Relaxed structures from a DFT study of CF3C(O)CC(O)CF(O)O adsorbed on Cu(111)

They can include metastable forms and reference structures, such as a clean host or a free molecule. Learned potentials proposed many of the starting structures, and made any amorphous part.

A slab (C5Cu100F4O4), relaxed in rev-vdW-DF2 with the first 50 atoms held:
113
Lattice="12.7551 0 0 -6.3776 11.0463 0 0 0 25" pbc="T T F"
Cu 1.275 0.736 6
Cu 3.826 0.736 6
Cu 6.378 0.736 6
Cu 8.929 0.736 6
Cu 11.48 0.736 6
Cu 0 2.946 6
Cu 2.551 2.946 6
Cu 5.102 2.946 6
Cu 7.653 2.946 6
Cu 10.204 2.946 6
Cu -1.276 5.155 6
Cu 1.275 5.155 6
Cu 3.826 5.155 6
Cu 6.378 5.155 6
Cu 8.929 5.155 6
Cu -2.551 7.364 6
Cu 0 7.364 6
Cu 2.551 7.364 6
Cu 5.102 7.364 6
Cu 7.653 7.364 6
Cu -3.827 9.573 6
Cu -1.276 9.573 6
Cu 1.275 9.573 6
Cu 3.826 9.573 6
Cu 6.378 9.573 6
Cu 0 0 8.083
Cu 2.551 0 8.083
Cu 5.102 0 8.083
Cu 7.653 0 8.083
Cu 10.204 0 8.083
Cu -1.276 2.209 8.083
Cu 1.276 2.209 8.083
Cu 3.826 2.209 8.083
Cu 6.378 2.209 8.083
Cu 8.929 2.209 8.083
Cu -2.551 4.418 8.083
Cu 0 4.418 8.083
Cu 2.551 4.418 8.083
Cu 5.102 4.418 8.083
Cu 7.653 4.418 8.083
Cu -3.827 6.628 8.083
Cu -1.276 6.628 8.083
Cu 1.275 6.628 8.083
Cu 3.826 6.628 8.083
Cu 6.378 6.628 8.083
Cu -5.102 8.837 8.083
Cu -2.551 8.837 8.083
Cu 0 8.837 8.083
Cu 2.551 8.837 8.083
Cu 5.102 8.837 8.083
Cu 0.005 1.468 10.145
Cu 10.2 1.464 10.142
Cu -1.272 3.688 10.137
Cu 3.84 3.664 10.139
Cu 2.528 5.9 10.131
Cu 5.117 5.908 10.106
Cu -3.83 8.109 10.141
Cu -1.286 8.104 10.139
Cu -5.098 10.312 10.141
Cu -2.553 10.321 10.142
Cu -0.011 10.311 10.137
Cu 2.542 10.299 10.136
Cu 5.101 10.306 10.145
Cu 2.556 1.497 10.186
Cu 5.106 1.502 10.194
Cu 7.649 1.478 10.161
Cu 1.29 3.687 10.172
Cu 6.379 3.687 10.183
Cu 8.927 3.687 10.16
Cu -2.584 5.889 10.169
Cu -0.003 5.89 10.161
Cu 7.645 5.884 10.183
Cu 1.278 8.09 10.18
Cu 3.812 8.085 10.177
Cu 6.362 8.102 10.165
Cu 3.86 5.152 12.018
Cu 1.277 0.732 12.21
Cu 3.839 0.737 12.219
Cu 6.377 0.698 12.214
Cu 8.95 0.693 12.2
Cu 11.49 0.72 12.215
Cu 7.714 2.829 12.204
Cu -0.022 2.915 12.183
Cu 10.259 2.905 12.172
Cu -1.315 5.152 12.195
Cu 1.154 5.188 12.242
Cu 6.321 5.262 12.222
Cu -2.571 7.382 12.208
Cu -0.062 7.389 12.215
Cu 7.661 7.417 12.199
Cu -3.824 9.595 12.207
Cu -1.295 9.577 12.209
Cu 1.256 9.577 12.206
Cu 3.822 9.597 12.194
Cu 6.385 9.602 12.213
Cu 2.567 2.903 12.291
Cu 8.944 5.168 12.287
Cu 2.471 7.402 12.295
Cu 5.126 7.445 12.263
Cu 5.164 2.938 12.377
O 2.375 4.442 13.644
O 3.602 6.404 13.654
O 7.977 4.024 13.788
C 5.561 4.187 13.92
C 6.854 4.506 14.322
C 3.201 5.295 14.39
C 4.439 4.454 14.876
F 8.25 6.218 15.212
C 7.162 5.448 15.502
F 2.495 5.722 15.483
F 6.149 6.297 15.774
O 4.431 3.963 15.985
F 7.448 4.748 16.614

A slab (C5Cu100F4O4), relaxed in rev-vdW-DF2 with the first 50 atoms held:
113
Lattice="12.7551 0 0 -6.3776 11.0463 0 0 0 25" pbc="T T F"
Cu 1.275 0.736 6
Cu 3.826 0.736 6
Cu 6.378 0.736 6
Cu 8.929 0.736 6
Cu 11.48 0.736 6
Cu 0 2.946 6
Cu 2.551 2.946 6
Cu 5.102 2.946 6
Cu 7.653 2.946 6
Cu 10.204 2.946 6
Cu -1.276 5.155 6
Cu 1.275 5.155 6
Cu 3.826 5.155 6
Cu 6.378 5.155 6
Cu 8.929 5.155 6
Cu -2.551 7.364 6
Cu 0 7.364 6
Cu 2.551 7.364 6
Cu 5.102 7.364 6
Cu 7.653 7.364 6
Cu -3.827 9.573 6
Cu -1.276 9.573 6
Cu 1.275 9.573 6
Cu 3.826 9.573 6
Cu 6.378 9.573 6
Cu 0 0 8.083
Cu 2.551 0 8.083
Cu 5.102 0 8.083
Cu 7.653 0 8.083
Cu 10.204 0 8.083
Cu -1.276 2.209 8.083
Cu 1.276 2.209 8.083
Cu 3.826 2.209 8.083
Cu 6.378 2.209 8.083
Cu 8.929 2.209 8.083
Cu -2.551 4.418 8.083
Cu 0 4.418 8.083
Cu 2.551 4.418 8.083
Cu 5.102 4.418 8.083
Cu 7.653 4.418 8.083
Cu -3.827 6.628 8.083
Cu -1.276 6.628 8.083
Cu 1.275 6.628 8.083
Cu 3.826 6.628 8.083
Cu 6.378 6.628 8.083
Cu -5.102 8.837 8.083
Cu -2.551 8.837 8.083
Cu 0 8.837 8.083
Cu 2.551 8.837 8.083
Cu 5.102 8.837 8.083
Cu -0.011 1.471 10.144
Cu 5.097 1.462 10.143
Cu 10.194 1.476 10.142
Cu -1.278 3.678 10.137
Cu 1.272 3.683 10.149
Cu 3.82 3.686 10.142
Cu -2.547 5.899 10.141
Cu 0 5.901 10.142
Cu 2.548 5.9 10.14
Cu 1.275 8.113 10.149
Cu 3.829 8.107 10.145
Cu -5.102 10.302 10.147
Cu 2.542 10.321 10.14
Cu 5.096 10.31 10.143
Cu 2.548 1.463 10.152
Cu 7.65 1.502 10.171
Cu 6.382 3.687 10.162
Cu 8.921 3.703 10.185
Cu 5.111 5.89 10.159
Cu 7.661 5.895 10.185
Cu -3.833 8.097 10.184
Cu -1.274 8.104 10.157
Cu 6.405 8.083 10.192
Cu -2.556 10.291 10.172
Cu -0.022 10.304 10.172
Cu 3.816 0.748 12.212
Cu 6.371 0.743 12.202
Cu 8.925 0.744 12.208
Cu 11.465 0.736 12.212
Cu 1.237 0.778 12.193
Cu 0.005 2.936 12.219
Cu 2.537 2.945 12.212
Cu 5.048 2.916 12.172
Cu 10.236 2.926 12.198
Cu -1.198 5.108 12.187
Cu 1.294 5.142 12.217
Cu 3.784 5.154 12.199
Cu 6.263 5.169 12.213
Cu 9.06 5.184 12.235
Cu -2.497 7.297 12.188
Cu 0.074 7.333 12.197
Cu 2.558 7.372 12.216
Cu 5.061 7.382 12.218
Cu -3.911 9.642 12.194
Cu 1.298 9.585 12.204
Cu 3.807 9.587 12.213
Cu 6.319 9.581 12.201
Cu 7.647 2.928 12.277
Cu -1.224 9.603 12.288
Cu 7.61 7.349 12.368
O -1.852 8.341 13.709
O 7.261 4.388 13.79
C 8.471 6.478 13.95
O -3.798 9.56 14.076
C 8.21 5.151 14.322
C -2.905 8.682 14.571
C -3.705 7.39 15
F 9.169 3.1 15.051
C 8.966 4.398 15.44
F -2.571 4.913 15.69
F -2.324 9.207 15.71
O -4.004 7.236 16.166
F 8.257 4.363 16.577

A slab (C5Cu100F4O4), relaxed in rev-vdW-DF2 with the first 50 atoms held:
113
Lattice="12.7551 0 0 -6.3776 11.0463 0 0 0 25" pbc="T T F"
Cu 1.275 0.736 6
Cu 3.826 0.736 6
Cu 6.378 0.736 6
Cu 8.929 0.736 6
Cu 11.48 0.736 6
Cu 0 2.946 6
Cu 2.551 2.946 6
Cu 5.102 2.946 6
Cu 7.653 2.946 6
Cu 10.204 2.946 6
Cu -1.276 5.155 6
Cu 1.275 5.155 6
Cu 3.826 5.155 6
Cu 6.378 5.155 6
Cu 8.929 5.155 6
Cu -2.551 7.364 6
Cu 0 7.364 6
Cu 2.551 7.364 6
Cu 5.102 7.364 6
Cu 7.653 7.364 6
Cu -3.827 9.573 6
Cu -1.276 9.573 6
Cu 1.275 9.573 6
Cu 3.826 9.573 6
Cu 6.378 9.573 6
Cu 0 0 8.083
Cu 2.551 0 8.083
Cu 5.102 0 8.083
Cu 7.653 0 8.083
Cu 10.204 0 8.083
Cu -1.276 2.209 8.083
Cu 1.276 2.209 8.083
Cu 3.826 2.209 8.083
Cu 6.378 2.209 8.083
Cu 8.929 2.209 8.083
Cu -2.551 4.418 8.083
Cu 0 4.418 8.083
Cu 2.551 4.418 8.083
Cu 5.102 4.418 8.083
Cu 7.653 4.418 8.083
Cu -3.827 6.628 8.083
Cu -1.276 6.628 8.083
Cu 1.275 6.628 8.083
Cu 3.826 6.628 8.083
Cu 6.378 6.628 8.083
Cu -5.102 8.837 8.083
Cu -2.551 8.837 8.083
Cu 0 8.837 8.083
Cu 2.551 8.837 8.083
Cu 5.102 8.837 8.083
Cu 2.556 1.483 10.139
Cu 5.105 1.477 10.136
Cu 7.651 1.474 10.133
Cu -1.284 3.677 10.149
Cu 1.266 3.675 10.147
Cu 3.826 3.689 10.138
Cu 6.374 3.692 10.139
Cu -0.016 5.886 10.147
Cu 2.545 5.885 10.139
Cu -1.28 8.098 10.142
Cu 1.274 8.096 10.148
Cu -5.082 10.321 10.109
Cu -2.536 10.318 10.131
Cu -0.005 10.311 10.137
Cu 2.548 10.299 10.145
Cu -0.021 1.452 10.187
Cu 10.217 1.453 10.19
Cu 8.915 3.696 10.17
Cu -2.581 5.883 10.185
Cu 5.109 5.925 10.215
Cu 7.649 5.91 10.171
Cu -3.836 8.1 10.158
Cu 3.851 8.08 10.196
Cu 6.366 8.11 10.165
Cu 5.081 10.31 10.156
Cu 6.484 9.665 12.088
Cu 6.352 0.726 12.208
Cu 8.874 0.74 12.207
Cu 1.342 0.801 12.191
Cu 3.841 0.751 12.207
Cu -0.021 2.947 12.21
Cu 5.066 2.924 12.192
Cu 7.624 2.885 12.188
Cu 10.196 2.933 12.209
Cu 2.541 2.962 12.211
Cu -1.298 5.148 12.218
Cu 1.238 5.136 12.211
Cu 3.779 5.135 12.199
Cu 6.322 5.084 12.196
Cu 2.491 7.304 12.185
Cu -2.536 7.381 12.209
Cu -0.022 7.352 12.212
Cu 7.682 7.485 12.246
Cu -3.756 9.621 12.178
Cu -1.276 9.576 12.211
Cu 1.205 9.562 12.197
Cu 3.675 9.588 12.188
Cu 8.927 5.177 12.285
Cu 11.429 0.727 12.37
Cu 5.146 7.314 12.498
O 4.352 8.694 13.783
O 5.863 10.462 13.766
O 7.595 5.025 13.871
C 6.739 7.269 13.999
C 7.033 6.021 14.533
C 5.306 9.405 14.481
C 6.472 8.431 14.903
F 4.723 9.916 15.617
O 7.155 8.668 15.877
F 6.231 4.308 15.962
C 6.666 5.593 15.969
F 5.681 6.341 16.501
F 7.744 5.659 16.777

A slab (C5Cu100F4O4), relaxed in rev-vdW-DF2 with the first 50 atoms held:
113
Lattice="12.7551 0 0 -6.3776 11.0463 0 0 0 25" pbc="T T F"
Cu 1.275 0.736 6
Cu 3.826 0.736 6
Cu 6.378 0.736 6
Cu 8.929 0.736 6
Cu 11.48 0.736 6
Cu 0 2.946 6
Cu 2.551 2.946 6
Cu 5.102 2.946 6
Cu 7.653 2.946 6
Cu 10.204 2.946 6
Cu -1.276 5.155 6
Cu 1.275 5.155 6
Cu 3.826 5.155 6
Cu 6.378 5.155 6
Cu 8.929 5.155 6
Cu -2.551 7.364 6
Cu 0 7.364 6
Cu 2.551 7.364 6
Cu 5.102 7.364 6
Cu 7.653 7.364 6
Cu -3.827 9.573 6
Cu -1.276 9.573 6
Cu 1.275 9.573 6
Cu 3.826 9.573 6
Cu 6.378 9.573 6
Cu 0 0 8.083
Cu 2.551 0 8.083
Cu 5.102 0 8.083
Cu 7.653 0 8.083
Cu 10.204 0 8.083
Cu -1.276 2.209 8.083
Cu 1.276 2.209 8.083
Cu 3.826 2.209 8.083
Cu 6.378 2.209 8.083
Cu 8.929 2.209 8.083
Cu -2.551 4.418 8.083
Cu 0 4.418 8.083
Cu 2.551 4.418 8.083
Cu 5.102 4.418 8.083
Cu 7.653 4.418 8.083
Cu -3.827 6.628 8.083
Cu -1.276 6.628 8.083
Cu 1.275 6.628 8.083
Cu 3.826 6.628 8.083
Cu 6.378 6.628 8.083
Cu -5.102 8.837 8.083
Cu -2.551 8.837 8.083
Cu 0 8.837 8.083
Cu 2.551 8.837 8.083
Cu 5.102 8.837 8.083
Cu 5.093 1.464 10.132
Cu 7.637 1.466 10.135
Cu 10.19 1.48 10.146
Cu -1.283 3.684 10.145
Cu 1.278 3.687 10.144
Cu 3.828 3.686 10.138
Cu 8.906 3.685 10.134
Cu -2.562 5.895 10.147
Cu 2.556 5.901 10.145
Cu -1.275 8.099 10.15
Cu 1.28 8.103 10.149
Cu 6.383 8.091 10.114
Cu -5.072 10.319 10.144
Cu 0 10.307 10.143
Cu 5.078 10.325 10.134
Cu 0.004 1.468 10.164
Cu 2.533 1.467 10.182
Cu 6.365 3.697 10.165
Cu -0.002 5.894 10.15
Cu 5.106 5.905 10.184
Cu 7.64 5.875 10.15
Cu -3.832 8.109 10.18
Cu 3.854 8.123 10.221
Cu -2.565 10.291 10.188
Cu 2.577 10.292 10.205
Cu 6.383 9.554 12.03
Cu 3.837 0.736 12.213
Cu 6.355 0.726 12.207
Cu 8.858 0.753 12.21
Cu 11.34 0.852 12.19
Cu 5.067 2.901 12.187
Cu 7.644 2.916 12.196
Cu -0.003 3.005 12.181
Cu 2.545 2.963 12.207
Cu 10.17 2.993 12.195
Cu 3.793 5.147 12.189
Cu 8.943 5.134 12.196
Cu -1.273 5.166 12.217
Cu 1.274 5.169 12.215
Cu -2.521 7.343 12.209
Cu 7.69 7.294 12.184
Cu 0.007 7.361 12.216
Cu 2.544 7.355 12.208
Cu -1.253 9.562 12.218
Cu 1.254 9.564 12.215
Cu 1.332 0.783 12.302
Cu 6.353 5.056 12.277
Cu 5.127 7.392 12.286
Cu -3.76 9.564 12.35
Cu 3.781 9.595 12.412
O 12.569 0.063 13.465
C 6.64 7.658 13.83
O 6.08 5.362 14.2
O -4.617 9.456 14.248
O 4.568 9.635 14.203
C 6.953 9.018 14.258
C 5.786 10.088 14.43
C 6.21 6.58 14.602
F 5.898 10.672 15.677
C 5.857 6.746 16.091
F 4.525 6.575 16.263
F 6.186 7.965 16.569
F 6.495 5.822 16.839
